Relaxed point defects in Y7IrO12 (R-3)

Each is one defect in a periodic cell, named by the atoms that it adds and removes. Nearby atoms may have rearranged, and its site needn't be the most stable one. Unless it was free, the lattice is the bulk crystal's, which may come from another functional.

O in place of one Ir atom (Ir2O37Y21, charge -3), loosely relaxed in r2SCAN:
60
Lattice="4.9108 -8.5058 0 -4.9108 -8.5058 0 0 0 -10.1103" pbc="T T T"
O -1.282 -12.94 -9.4
O 1.984 -11.609 -9.419
O -0.798 -9.466 -9.449
O 2.98 -8.243 -8.942
O -3.765 -7.044 -8.743
O 0.674 -1.756 -8.749
Y 0.813 -7.954 -8.578
Y -2.434 -5.288 -8.544
Y 1.514 -3.786 -8.513
Y -0.027 -11.328 -8.412
Y -0.869 -14.9 -8.336
Y 3.452 -10.276 -8.321
Y -2.656 -8.867 -8.243
O -1.115 -7.047 -7.788
O 1.682 -5.954 -7.818
O -0.672 -4.052 -7.776
O 0.707 -13.133 -7.364
O -1.94 -11.066 -7.312
O 1.15 -9.776 -7.325
Ir -0.024 -5.684 -6.679
O -0.78 -15.168 -6.082
O 3.613 -10.017 -6.075
O -2.95 -8.817 -6.013
O 0.639 -7.327 -5.551
O -1.802 -5.407 -5.604
O 1.103 -4.281 -5.607
Y 0.814 -13.56 -5.255
Y -2.408 -10.948 -5.191
Y 1.507 -9.445 -5.192
Y 4.893 -8.495 -4.982
Y -0.892 -3.406 -4.911
Y -1.568 -7.517 -4.828
Y 2.369 -6.057 -4.825
O -1.136 -12.733 -4.466
O 1.74 -11.585 -4.476
O -0.678 -9.661 -4.422
O -3.694 -6.837 -4.06
O 0.644 -1.955 -4.077
O 2.928 -8.2 -3.929
Ir -0.023 -11.341 -3.352
O -1.21 -7.158 -2.715
O 1.922 -5.913 -2.691
O -0.76 -3.857 -2.725
O -3.275 -8.795 -2.34
O 0.602 -12.964 -2.233
O -1.739 -11.101 -2.205
O 1.061 -9.99 -2.209
Y -3.524 -6.625 -1.814
Y 0.733 -2.246 -1.825
Y 2.655 -8.157 -1.664
Y -0.882 -9.056 -1.553
Y -0.023 -5.675 -1.635
Y -1.579 -13.214 -1.456
Y 2.37 -11.741 -1.479
O -0.701 -15.235 -1.151
O 3.729 -10.019 -1.174
O -3.05 -8.72 -0.847
O 0.728 -7.557 -0.651
O -2.042 -5.387 -0.62
O 1.198 -4.079 -0.59

O in place of one Ir atom (Ir2O37Y21, charge -5), loosely relaxed in r2SCAN:
60
Lattice="4.9108 -8.5058 0 -4.9108 -8.5058 0 0 0 -10.1103" pbc="T T T"
O -1.174 -12.994 -9.476
O 2.02 -11.531 -9.484
O -0.848 -9.497 -9.481
O 2.828 -8.266 -9.303
O -3.653 -6.835 -9.304
O 0.813 -1.931 -9.306
Y 0.732 -7.974 -8.66
Y -2.359 -5.159 -8.662
Y 1.622 -3.888 -8.662
Y -0.789 -15.122 -8.441
Y 0 -11.342 -8.417
Y 3.653 -10.146 -8.421
Y -2.873 -8.788 -8.426
O -1.156 -6.962 -7.896
O 1.687 -6.028 -7.902
O -0.543 -4.025 -7.895
O -0.003 -0.005 -7.607
O -1.962 -11.198 -7.357
O 0.871 -13.089 -7.344
O 1.083 -9.717 -7.341
Ir -0.002 -5.671 -6.734
O -0.766 -14.96 -6.113
O 3.518 -10.194 -6.104
O -2.757 -8.867 -6.103
O 0.622 -7.312 -5.569
O -1.732 -5.391 -5.564
O 1.11 -4.31 -5.573
Y 4.908 -8.503 -5.369
Y 0.85 -13.593 -5.222
Y -2.376 -10.949 -5.225
Y 1.524 -9.481 -5.219
Y -1.556 -7.534 -4.869
Y 2.391 -6.086 -4.873
Y -0.836 -3.395 -4.87
O -1.107 -12.736 -4.428
O 1.767 -11.603 -4.415
O -0.658 -9.683 -4.418
O 2.963 -8.211 -4.104
O -3.691 -6.967 -4.099
O 0.722 -1.83 -4.101
Ir -0.001 -11.342 -3.343
O -1.254 -7.199 -2.752
O 1.953 -5.993 -2.752
O -0.694 -3.824 -2.752
O 0.652 -12.987 -2.263
O -1.75 -11.089 -2.262
O 1.09 -9.954 -2.259
Y -0.001 -5.673 -1.757
Y 2.622 -8.17 -1.7
Y -3.479 -6.696 -1.696
Y 0.851 -2.15 -1.707
Y -1.533 -13.25 -1.553
Y 2.419 -11.713 -1.561
Y -0.891 -9.061 -1.558
O -0.714 -15.267 -1.265
O 3.756 -9.989 -1.306
O -3.049 -8.765 -1.283
O 0.637 -7.542 -0.722
O -1.942 -5.286 -0.725
O 1.301 -4.186 -0.723

O in place of one Ir atom (Ir2O37Y21, charge -4, atomic moments summing to 0.9 μB), loosely relaxed in r2SCAN:
60
Lattice="4.9108 -8.5058 0 -4.9108 -8.5058 0 0 0 -10.1103" pbc="T T T"
O -1.285 -12.958 -9.391
O 2.002 -11.612 -9.41
O -0.719 -9.484 -9.427
O 2.985 -8.251 -8.935
O -3.8 -7.009 -8.713
O 0.644 -1.773 -8.729
Y 0.816 -7.969 -8.558
Y -2.442 -5.288 -8.546
Y 1.502 -3.79 -8.525
Y -0.023 -11.334 -8.419
Y -2.68 -8.849 -8.367
Y -0.889 -14.9 -8.285
Y 3.44 -10.276 -8.271
O -1.123 -7.051 -7.837
O 1.691 -5.959 -7.819
O -0.681 -4.057 -7.776
O 0.694 -13.129 -7.363
O -1.948 -11.072 -7.344
O 1.174 -9.803 -7.31
Ir -0.03 -5.701 -6.7
O -0.785 -15.18 -6.043
O 3.623 -10.007 -6.035
O -2.979 -8.812 -6.022
O 0.63 -7.338 -5.563
O -1.806 -5.431 -5.633
O 1.098 -4.315 -5.626
Y 0.796 -13.528 -5.255
Y -2.416 -10.94 -5.229
Y 1.521 -9.438 -5.177
Y -4.879 -8.503 -4.862
Y -0.902 -3.437 -4.911
Y -1.602 -7.532 -4.804
Y 2.36 -6.063 -4.815
O -1.157 -12.722 -4.461
O 1.74 -11.58 -4.471
O -0.671 -9.682 -4.481
O -3.689 -6.734 -4.067
O 0.628 -2.06 -4.12
O 2.921 -8.194 -3.903
Ir -0.028 -11.332 -3.345
O -3.321 -8.791 -2.743
O -1.161 -7.158 -2.716
O 1.92 -5.904 -2.685
O -0.786 -3.87 -2.732
O 0.587 -12.93 -2.178
O -1.721 -11.09 -2.174
O 1.053 -9.987 -2.199
Y -3.505 -6.754 -1.786
Y 0.799 -2.127 -1.831
Y 2.631 -8.164 -1.644
Y -0.021 -5.641 -1.63
Y -1.566 -13.218 -1.451
Y 2.379 -11.746 -1.481
Y -0.918 -9.041 -1.516
O -0.706 -15.255 -1.176
O 3.741 -10.002 -1.208
O -2.94 -8.681 -0.654
O 0.727 -7.522 -0.619
O -2.046 -5.403 -0.616
O 1.209 -4.035 -0.601

Y in place of one O atom (Ir3O35Y22, charge +1), loosely relaxed in r2SCAN:
60
Lattice="4.9108 -8.5058 0 -4.9108 -8.5058 0 0 0 -10.1103" pbc="T T T"
Ir 4.854 -8.497 -9.857
O 2.12 -11.431 -9.612
O -0.572 -9.685 -9.528
O -1.417 -12.889 -9.373
Y -1.945 -4.902 -9.074
O 2.957 -8.243 -8.991
O 0.489 -1.836 -9.015
O -1.841 -7.193 -8.874
Y -2.53 -9.278 -8.655
Y 0.675 -7.931 -8.607
Y 0.11 -11.467 -8.471
Y -1.061 -14.797 -8.384
Y 1.438 -3.885 -8.406
O 0.972 -13.554 -8.124
Y 3.326 -10.249 -8.139
O 1.635 -6.039 -7.666
O -1.917 -11.075 -7.462
O -0.736 -3.946 -7.534
O 1.144 -9.807 -7.315
Y -3.048 -6.742 -7.116
Ir -0.234 -5.822 -6.655
O -2.88 -8.689 -6.19
O -0.365 -15.019 -6.136
O 3.616 -9.999 -5.987
O 1.316 -4.089 -5.641
O 0.592 -7.313 -5.475
O -1.985 -5.534 -5.525
Y -2.323 -10.898 -5.3
Y 1.532 -9.43 -5.155
Y 2.384 -5.936 -4.954
Y -0.709 -3.424 -5.029
Y 4.881 -8.515 -4.944
Y 0.873 -13.594 -4.598
Y -1.445 -7.632 -4.608
O -1.094 -12.652 -4.472
O 1.802 -11.553 -4.308
O -0.653 -9.646 -4.349
O 2.926 -8.049 -4.087
O 0.834 -1.808 -4.079
O -3.697 -7.076 -3.764
Ir -0.036 -11.291 -3.311
O -0.583 -3.849 -2.895
O 2.053 -5.901 -2.74
O -1.307 -7.287 -2.536
O 0.573 -13.051 -2.342
O 1.092 -9.843 -2.334
O -1.776 -11.084 -2.201
Y 2.572 -8.083 -1.856
Y 0.847 -2.283 -1.888
Y 2.462 -11.608 -1.82
Y 0.051 -5.669 -1.79
O 3.816 -9.865 -1.617
Y -3.405 -6.752 -1.623
Y -0.8 -9.111 -1.475
Y -1.569 -13.192 -1.421
O -2.006 -5.187 -1.022
O -0.681 -15.277 -0.793
O -3.168 -8.871 -0.82
O 0.745 -7.515 -0.652
O 1.091 -4.167 -0.533

Y in place of one O atom (Ir3O35Y22, charge +3), loosely relaxed in r2SCAN:
60
Lattice="4.9108 -8.5058 0 -4.9108 -8.5058 0 0 0 -10.1103" pbc="T T T"
Ir -4.825 -8.39 -9.815
O 2.139 -11.463 -9.572
O -1.375 -12.785 -9.503
O -0.557 -9.597 -9.464
O 3.05 -8.237 -9.039
Y -2.044 -4.934 -8.977
O 0.63 -1.719 -9.008
Y 0.822 -7.977 -8.598
Y 1.468 -3.788 -8.625
Y -1.11 -14.702 -8.527
Y 0.119 -11.434 -8.485
Y -2.41 -9.194 -8.467
Y 3.41 -10.245 -8.162
O 0.887 -13.539 -8.038
O -1.341 -7.032 -8.034
O 1.644 -5.934 -7.843
O -0.652 -3.9 -7.681
O -1.926 -11.106 -7.438
O 1.234 -9.836 -7.361
Y -3.403 -6.789 -6.975
Ir -0.125 -5.711 -6.773
O -2.964 -8.757 -6.163
O -0.506 -15.093 -6.119
O 3.612 -10.043 -5.992
O 0.572 -7.337 -5.674
O -1.965 -5.559 -5.657
O 1.041 -4.421 -5.652
Y -2.402 -11.006 -5.299
Y 1.509 -9.47 -5.21
Y -0.856 -3.447 -4.953
Y 4.832 -8.611 -4.867
Y 2.395 -6.077 -4.913
Y -1.445 -7.66 -4.681
Y 0.832 -13.552 -4.612
O -0.709 -9.713 -4.484
O -1.188 -12.712 -4.433
O 1.78 -11.566 -4.355
O 2.872 -8.127 -4.061
O 0.779 -1.94 -4.094
O -3.68 -7.064 -3.884
Ir -0.059 -11.284 -3.356
O -0.673 -3.829 -2.827
O 2.038 -5.968 -2.732
O -1.281 -7.289 -2.623
O 0.617 -13.029 -2.377
O -1.781 -11.02 -2.256
O 1.064 -9.873 -2.345
Y 0.845 -2.243 -1.871
Y 2.552 -8.088 -1.808
Y 0.036 -5.67 -1.796
Y 2.444 -11.6 -1.725
Y -3.413 -6.725 -1.724
Y -1.565 -13.154 -1.537
O 3.837 -9.832 -1.492
Y -0.814 -9.083 -1.442
O -2.007 -5.285 -0.904
O -0.651 -15.238 -0.797
O -3.025 -8.723 -0.726
O 1.144 -4.106 -0.664
O 0.72 -7.503 -0.635

Y in place of one O atom (Ir3O35Y22, charge +5), loosely relaxed in r2SCAN:
60
Lattice="4.9108 -8.5058 0 -4.9108 -8.5058 0 0 0 -10.1103" pbc="T T T"
O 2.115 -11.562 -9.551
O -1.361 -12.896 -9.488
O -0.572 -9.654 -9.419
O 3.087 -8.306 -9.181
O 0.693 -1.751 -9.176
Y -1.97 -5.044 -9.046
Y 0.817 -8.011 -8.596
Y 1.498 -3.852 -8.643
Y -1.107 -14.787 -8.479
Y 0.128 -11.521 -8.492
Y -2.389 -9.238 -8.349
O 0.944 -13.786 -8.206
Y 3.412 -10.323 -8.213
O -1.324 -7.071 -7.976
O 1.671 -5.994 -7.816
O -0.632 -3.928 -7.732
O -1.921 -11.166 -7.419
O 1.266 -9.878 -7.403
Y -3.239 -6.66 -6.762
Ir -0.1 -5.702 -6.758
O -0.508 -15.036 -6.176
O -2.983 -8.754 -6.204
O 3.631 -10.035 -6.046
O 0.579 -7.332 -5.657
O -1.863 -5.44 -5.566
O 1.028 -4.392 -5.637
Y -2.437 -11.011 -5.285
Y 1.517 -9.458 -5.259
Y 4.831 -8.575 -4.94
Y 2.385 -6.074 -4.934
Y -0.868 -3.397 -4.929
Y -1.403 -7.684 -4.65
Y 0.757 -13.44 -4.623
O -0.711 -9.716 -4.484
O -1.247 -12.669 -4.34
O 1.732 -11.507 -4.331
O 2.893 -8.143 -4.063
O -3.624 -6.974 -4.054
O 0.76 -1.872 -4.056
Ir -0.094 -11.233 -3.299
O 1.997 -5.98 -2.759
O -0.708 -3.711 -2.764
O -1.328 -7.322 -2.603
O 0.602 -12.998 -2.363
O 1.052 -9.832 -2.297
O -1.828 -10.972 -2.17
Y -3.417 -6.617 -1.871
Y 0.809 -2.347 -1.878
Y 2.475 -8.038 -1.843
Y 0.01 -5.669 -1.844
Y 2.366 -11.61 -1.666
Y -1.595 -13.169 -1.546
Y -0.809 -9.059 -1.374
O 3.812 -9.788 -1.134
O -0.62 -15.308 -0.97
O -2.017 -5.249 -0.988
O 1.163 -4.173 -0.69
O 0.672 -7.467 -0.62
O -2.983 -8.278 -0.364
Ir -4.872 -8.549 -0.033

Y in place of one O atom (Ir3O35Y22, charge -1), loosely relaxed in r2SCAN:
60
Lattice="4.9108 -8.5058 0 -4.9108 -8.5058 0 0 0 -10.1103" pbc="T T T"
Ir 0.156 -16.542 -9.584
O -1.226 -12.881 -9.554
O -0.544 -9.746 -9.584
O 2.167 -11.528 -9.449
O 0.649 -2.145 -9.33
O 3.065 -8.067 -8.993
Y -2.015 -5.03 -8.767
Y -2.505 -9.469 -8.696
Y 0.63 -7.897 -8.562
Y 1.451 -3.974 -8.61
O -1.712 -7.401 -8.486
Y 0.162 -11.453 -8.428
Y -1.137 -14.614 -8.265
Y 3.558 -10.158 -8.274
O 0.962 -13.435 -7.557
O 1.71 -6.005 -7.641
O -0.622 -3.854 -7.577
O -1.937 -11.259 -7.399
O 1.215 -9.755 -7.412
Y -3.515 -7.145 -7.308
Ir -0.108 -5.713 -6.741
O -0.556 -15.13 -6.09
O -2.965 -8.83 -6.103
O 3.694 -9.98 -6.046
O 0.574 -7.361 -5.673
O -1.849 -5.477 -5.6
Y 1.518 -9.427 -5.269
Y -2.399 -10.926 -5.151
O 1.223 -4.099 -5.166
Y 0.907 -13.536 -4.972
Y 2.317 -5.984 -4.949
Y -0.797 -3.411 -4.931
Y 4.817 -8.518 -4.783
Y -1.483 -7.58 -4.774
O -1.07 -12.71 -4.473
O 1.771 -11.525 -4.468
O -0.644 -9.627 -4.424
O 2.82 -8.14 -4.063
O -3.619 -6.947 -4.003
O 0.779 -1.718 -3.859
Ir -0.002 -11.284 -3.375
O 1.891 -5.955 -2.822
O -1.303 -7.256 -2.672
O -0.723 -3.773 -2.744
O 0.697 -12.976 -2.406
O -1.776 -11.024 -2.268
O 1.072 -9.894 -2.297
Y 2.538 -8.101 -1.828
Y -3.438 -6.624 -1.799
Y -0.009 -5.663 -1.799
Y 0.78 -2.233 -1.656
O -0.697 -15.278 -1.557
Y -1.552 -13.228 -1.648
Y 2.409 -11.629 -1.595
Y -0.834 -9.067 -1.524
O 3.733 -9.875 -1.338
O -1.992 -5.268 -0.768
O -3.084 -8.615 -0.716
O 1.258 -4.276 -0.682
O 0.677 -7.496 -0.621

Y in place of one O atom (Ir3O35Y22, charge +2, atomic moments summing to 1 μB), loosely relaxed in r2SCAN:
60
Lattice="4.9108 -8.5058 0 -4.9108 -8.5058 0 0 0 -10.1103" pbc="T T T"
Ir 0.021 -16.943 -9.849
O 2.14 -11.453 -9.581
O -1.39 -12.828 -9.459
O -0.561 -9.655 -9.505
O 2.994 -8.245 -9.056
O 0.559 -1.781 -9.052
Y -1.988 -4.928 -8.996
Y -2.466 -9.248 -8.558
Y 0.741 -7.956 -8.6
Y -1.095 -14.749 -8.484
Y 0.12 -11.458 -8.479
Y 1.46 -3.831 -8.539
O -1.615 -7.167 -8.421
Y 3.376 -10.239 -8.157
O 0.923 -13.56 -8.091
O 1.674 -5.972 -7.761
O -0.677 -3.889 -7.605
O -1.92 -11.107 -7.438
O 1.193 -9.821 -7.347
Y -3.3 -6.793 -7.031
Ir -0.137 -5.723 -6.718
O -2.923 -8.74 -6.157
O -0.459 -15.071 -6.138
O 3.615 -10.014 -5.99
O 0.582 -7.34 -5.611
O -1.987 -5.565 -5.634
O 1.199 -4.227 -5.578
Y -2.374 -10.966 -5.28
Y 1.518 -9.449 -5.192
Y -0.785 -3.424 -4.974
Y 4.847 -8.563 -4.886
Y 2.395 -6.012 -4.942
Y -1.437 -7.65 -4.65
Y 0.864 -13.562 -4.61
O -1.128 -12.688 -4.447
O -0.677 -9.679 -4.411
O 1.801 -11.556 -4.332
O 2.888 -8.093 -4.066
O 0.793 -1.865 -4.063
O -3.686 -7.059 -3.835
Ir -0.04 -11.286 -3.332
O -0.641 -3.833 -2.844
O 2.041 -5.941 -2.739
O -1.294 -7.281 -2.593
O 0.611 -13.04 -2.364
O 1.076 -9.862 -2.324
O -1.78 -11.047 -2.239
Y 0.845 -2.252 -1.856
Y 2.549 -8.084 -1.821
Y 0.041 -5.667 -1.798
Y 2.453 -11.605 -1.748
Y -3.415 -6.725 -1.687
Y -1.564 -13.168 -1.499
O 3.823 -9.842 -1.539
Y -0.814 -9.092 -1.463
O -2.003 -5.25 -0.934
O -0.669 -15.25 -0.804
O -3.079 -8.779 -0.77
O 0.715 -7.502 -0.639
O 1.131 -4.137 -0.612

Y in place of one O atom (Ir3O35Y22, charge +4, atomic moments summing to 0.8 μB), loosely relaxed in r2SCAN:
60
Lattice="4.9108 -8.5058 0 -4.9108 -8.5058 0 0 0 -10.1103" pbc="T T T"
Ir -4.884 -8.466 -9.974
O 2.11 -11.507 -9.564
O -1.372 -12.858 -9.473
O -0.592 -9.619 -9.444
O 3.025 -8.265 -9.112
O 0.627 -1.75 -9.088
Y -2.018 -4.975 -9.012
Y 0.799 -7.996 -8.599
Y 1.474 -3.826 -8.632
Y -1.12 -14.76 -8.472
Y 0.106 -11.473 -8.489
Y -2.445 -9.217 -8.435
Y 3.396 -10.279 -8.19
O 0.912 -13.655 -8.105
O -1.365 -7.043 -8.022
O 1.638 -5.968 -7.833
O -0.652 -3.914 -7.701
O -1.945 -11.123 -7.441
O 1.233 -9.862 -7.374
Y -3.295 -6.7 -6.82
Ir -0.12 -5.704 -6.763
O -0.517 -15.076 -6.158
O -2.966 -8.76 -6.204
O 3.621 -10.037 -6.021
O 0.587 -7.331 -5.664
O -1.902 -5.478 -5.589
O 1.035 -4.416 -5.64
Y -2.415 -11 -5.299
Y 1.517 -9.462 -5.233
Y 4.834 -8.591 -4.916
Y 2.397 -6.075 -4.909
Y -0.851 -3.414 -4.926
Y -1.404 -7.674 -4.668
Y 0.811 -13.475 -4.609
O -0.705 -9.712 -4.472
O -1.203 -12.681 -4.406
O 1.781 -11.525 -4.33
O 0.781 -1.893 -4.073
O 2.894 -8.142 -4.049
O -3.634 -7.014 -4.004
Ir -0.061 -11.26 -3.326
O -0.671 -3.745 -2.779
O 2.033 -5.976 -2.732
O -1.283 -7.288 -2.628
O 0.622 -13.018 -2.372
O 1.069 -9.86 -2.305
O -1.78 -11.017 -2.216
Y 0.861 -2.264 -1.855
Y 2.506 -8.067 -1.807
Y -3.4 -6.693 -1.826
Y 0.033 -5.654 -1.815
Y 2.423 -11.601 -1.689
Y -1.568 -13.167 -1.519
Y -0.823 -9.071 -1.419
O 3.86 -9.792 -1.258
O -0.62 -15.27 -0.874
O -2.015 -5.282 -0.944
O -3.042 -8.656 -0.742
O 1.176 -4.129 -0.678
O 0.682 -7.482 -0.629

Ir in place of one O atom (Ir4O35Y21, charge +1), loosely relaxed in r2SCAN:
60
Lattice="4.9108 -8.5058 0 -4.9108 -8.5058 0 0 0 -10.1103" pbc="T T T"
Ir 0.027 -16.936 -9.99
O -1.269 -12.851 -9.465
O 2.028 -11.56 -9.482
O -0.649 -9.534 -9.433
O 3.021 -8.273 -9.111
O 0.596 -1.754 -9.131
Y -2.217 -5.075 -8.729
Y 0.817 -7.958 -8.599
Y 1.493 -3.825 -8.638
Y -0.991 -14.803 -8.464
Y 0.038 -11.384 -8.402
Y -2.563 -9.073 -8.449
Y 3.399 -10.29 -8.212
O 1.685 -5.965 -7.906
O -1.444 -7.036 -7.696
O -0.647 -3.941 -7.742
O 0.828 -13.423 -7.526
O -2.002 -11.056 -7.449
O 1.236 -9.786 -7.368
Ir -3.527 -6.889 -7.012
Ir -0.049 -5.673 -6.715
O -0.572 -15.183 -6.211
O -2.986 -8.752 -6.208
O 3.644 -10.025 -6.052
O 1.133 -4.341 -5.672
O 0.643 -7.297 -5.629
O -1.597 -5.366 -5.375
Y -2.366 -11 -5.278
Y 1.521 -9.437 -5.21
Y 0.971 -13.58 -4.979
Y -0.018 -0.041 -4.982
Y 2.438 -6.056 -4.889
Y -0.804 -3.362 -4.855
Y -1.519 -7.566 -4.833
O -1.091 -12.731 -4.553
O -0.687 -9.688 -4.532
O 1.792 -11.552 -4.442
O 2.924 -8.134 -4.053
O 0.812 -1.879 -4.053
O -3.709 -7.004 -3.913
Ir -0.025 -11.316 -3.414
O -1.286 -7.28 -2.686
O 2.02 -5.956 -2.742
O -0.686 -3.827 -2.733
O 0.645 -13.024 -2.402
O -1.759 -11.062 -2.284
O 1.046 -9.92 -2.316
Y 2.547 -8.13 -1.823
Y -3.418 -6.682 -1.793
Y 0.01 -5.688 -1.769
Y 0.824 -2.239 -1.826
Y 2.391 -11.683 -1.621
Y -1.533 -13.178 -1.529
O 3.734 -9.945 -1.494
Y -0.853 -9.086 -1.486
O -0.679 -15.25 -0.909
O -3.06 -8.734 -0.858
O -2.002 -5.368 -0.721
O 1.235 -4.133 -0.681
O 0.697 -7.529 -0.648

Ir in place of one O atom (Ir4O35Y21, charge +3), loosely relaxed in r2SCAN:
60
Lattice="4.9108 -8.5058 0 -4.9108 -8.5058 0 0 0 -10.1103" pbc="T T T"
Ir -0.003 -16.994 -9.932
O -1.302 -12.844 -9.469
O 2.057 -11.554 -9.488
O -0.598 -9.576 -9.468
O 3.031 -8.282 -9.043
O 0.597 -1.75 -9.048
Y -2.186 -5.076 -8.775
Y 0.815 -7.981 -8.595
Y 1.467 -3.83 -8.641
Y -1.099 -14.746 -8.435
Y 0.063 -11.417 -8.419
Y -2.464 -9.172 -8.434
Y 3.381 -10.32 -8.146
O 1.663 -5.966 -7.869
O -1.448 -7.074 -7.789
O -0.656 -3.955 -7.735
O 0.832 -13.48 -7.608
O -1.976 -11.105 -7.439
O 1.224 -9.813 -7.356
Ir -3.529 -6.947 -7.162
Ir -0.087 -5.7 -6.733
O -0.537 -15.203 -6.262
O -2.979 -8.751 -6.248
O 3.624 -10.064 -6.004
O 0.621 -7.311 -5.632
O 1.075 -4.39 -5.642
O -1.751 -5.43 -5.537
Y -2.374 -11.024 -5.278
Y 1.51 -9.448 -5.2
Y 0.908 -13.549 -5.045
Y -0.023 -0.058 -5.002
Y 2.418 -6.072 -4.888
Y -0.842 -3.403 -4.86
Y -1.505 -7.599 -4.825
O -1.112 -12.731 -4.499
O 1.767 -11.577 -4.451
O -0.701 -9.706 -4.507
O 2.934 -8.127 -4.055
O 0.807 -1.889 -4.07
O -3.693 -6.97 -4.009
Ir -0.011 -11.313 -3.387
O -1.29 -7.26 -2.694
O 2.019 -5.948 -2.732
O -0.714 -3.695 -2.68
O 0.672 -12.999 -2.352
O -1.743 -11.042 -2.259
O 1.12 -9.894 -2.329
Y 2.513 -8.038 -1.855
Y -3.407 -6.662 -1.876
Y 0.912 -2.24 -1.865
Y -0.001 -5.648 -1.765
Y 2.368 -11.677 -1.579
Y -1.522 -13.165 -1.519
Y -0.818 -9.066 -1.497
O 3.964 -9.652 -1.213
O -0.632 -15.278 -0.856
O -3.082 -8.698 -0.808
O -2.019 -5.349 -0.768
O 1.238 -4.111 -0.693
O 0.693 -7.489 -0.647

Ir in place of one O atom (Ir4O35Y21, charge -1), loosely relaxed in r2SCAN:
60
Lattice="4.9108 -8.5058 0 -4.9108 -8.5058 0 0 0 -10.1103" pbc="T T T"
O -1.212 -12.928 -9.478
O 2.049 -11.46 -9.448
O -0.774 -9.541 -9.43
O 3.144 -8.153 -9.069
O 0.712 -1.684 -9.102
Ir -3.227 -7.164 -9.025
Y 0.825 -7.884 -8.626
Y 1.555 -3.86 -8.64
Y 0.041 -11.342 -8.454
Y -2.268 -4.906 -8.544
Y 3.474 -10.194 -8.265
Y -0.769 -14.754 -8.222
Y -2.446 -9.213 -7.988
O -1.155 -6.999 -7.931
O 1.751 -5.939 -7.836
O -0.531 -3.852 -7.682
O 1.232 -9.709 -7.422
O 0.766 -13.057 -7.333
O -1.946 -11.259 -7.28
Ir -0.014 -5.656 -6.728
O -0.713 -15.133 -6.053
O 3.646 -9.998 -6.092
O -2.884 -8.938 -5.889
O 0.597 -7.33 -5.653
O -1.752 -5.41 -5.609
O 1.082 -4.362 -5.508
Y 1.497 -9.467 -5.264
Y 0.865 -13.592 -5.219
Y -2.396 -11.047 -5.08
Y -4.905 -8.498 -4.992
Y 2.382 -6.093 -4.863
Y -0.882 -3.392 -4.912
Y -1.544 -7.544 -4.81
O -0.644 -9.714 -4.477
O -1.105 -12.819 -4.404
O 1.762 -11.578 -4.442
O 2.878 -8.221 -4.054
O -3.645 -6.912 -4.036
O 0.662 -1.922 -4.04
Ir -0.024 -11.356 -3.361
O -0.752 -3.87 -2.773
O -1.287 -7.241 -2.669
O 1.932 -6.007 -2.721
O -1.804 -11.115 -2.31
O 0.62 -12.986 -2.238
O 0.979 -9.949 -2.239
Y 2.462 -8.171 -1.879
Y 0.782 -2.303 -1.875
Y -3.4 -6.577 -1.82
Y -0.029 -5.683 -1.694
Y 2.38 -11.703 -1.568
Y -1.546 -13.266 -1.541
Y -0.977 -9.091 -1.455
O -3.298 -8.808 -1.411
O -0.712 -15.399 -1.282
O 3.707 -9.972 -1.306
O 0.665 -7.57 -0.662
O -1.938 -5.2 -0.661
O 1.251 -4.159 -0.668
Ir 4.885 -8.483 -0.13

Ir in place of one O atom (Ir4O35Y21, charge -3), loosely relaxed in r2SCAN:
60
Lattice="4.9108 -8.5058 0 -4.9108 -8.5058 0 0 0 -10.1103" pbc="T T T"
Ir -4.855 -8.474 -10.032
O -1.206 -12.874 -9.454
O 2.041 -11.565 -9.546
O -0.669 -9.528 -9.513
O 3.038 -8.348 -9.199
O 0.656 -1.753 -9.104
Y 0.819 -7.97 -8.723
Y 1.518 -3.796 -8.63
Y -1.13 -14.866 -8.453
Y -2.34 -5.198 -8.533
Y 0.079 -11.347 -8.416
Y -2.488 -9.08 -8.318
Y 3.385 -10.365 -8.237
O -0.934 -6.954 -7.956
O 1.618 -5.94 -7.998
O -0.575 -3.97 -7.794
Ir -3.83 -7.089 -7.524
O -1.939 -11.16 -7.382
O 1.243 -9.662 -7.413
O 1.265 -12.492 -7.09
Ir 0.034 -5.648 -6.69
O -1.005 -14.929 -6.096
O 3.616 -10.044 -6.09
O -2.816 -9.022 -6.029
O 0.609 -7.319 -5.573
O 1.099 -4.247 -5.523
O -1.574 -5.371 -5.357
Y 0.89 -13.627 -5.324
Y 0.002 -16.912 -5.245
Y -2.378 -11 -5.164
Y 1.512 -9.472 -5.239
Y -1.607 -7.535 -4.925
Y 2.307 -6.032 -4.782
Y -0.863 -3.346 -4.819
O -1.071 -12.752 -4.417
O -0.623 -9.709 -4.428
O 1.821 -11.57 -4.286
O 2.915 -8.194 -4.063
O -3.734 -6.989 -3.979
O 0.711 -1.802 -4.029
Ir -0.002 -11.359 -3.324
O -1.304 -7.249 -2.725
O -0.65 -3.894 -2.717
O 2.005 -5.998 -2.622
O -1.814 -11.091 -2.307
O 0.613 -13.035 -2.231
O 1.057 -9.955 -2.223
Y 2.581 -8.197 -1.853
Y 0.807 -2.222 -1.85
Y -3.43 -6.67 -1.831
Y -0.02 -5.709 -1.681
Y 2.395 -11.762 -1.61
Y -0.877 -9.091 -1.567
Y -1.528 -13.204 -1.51
O 3.709 -10.034 -1.537
O -0.68 -15.304 -0.962
O -3.068 -8.755 -0.975
O 0.707 -7.591 -0.756
O -2.016 -5.416 -0.653
O 1.249 -4.125 -0.664
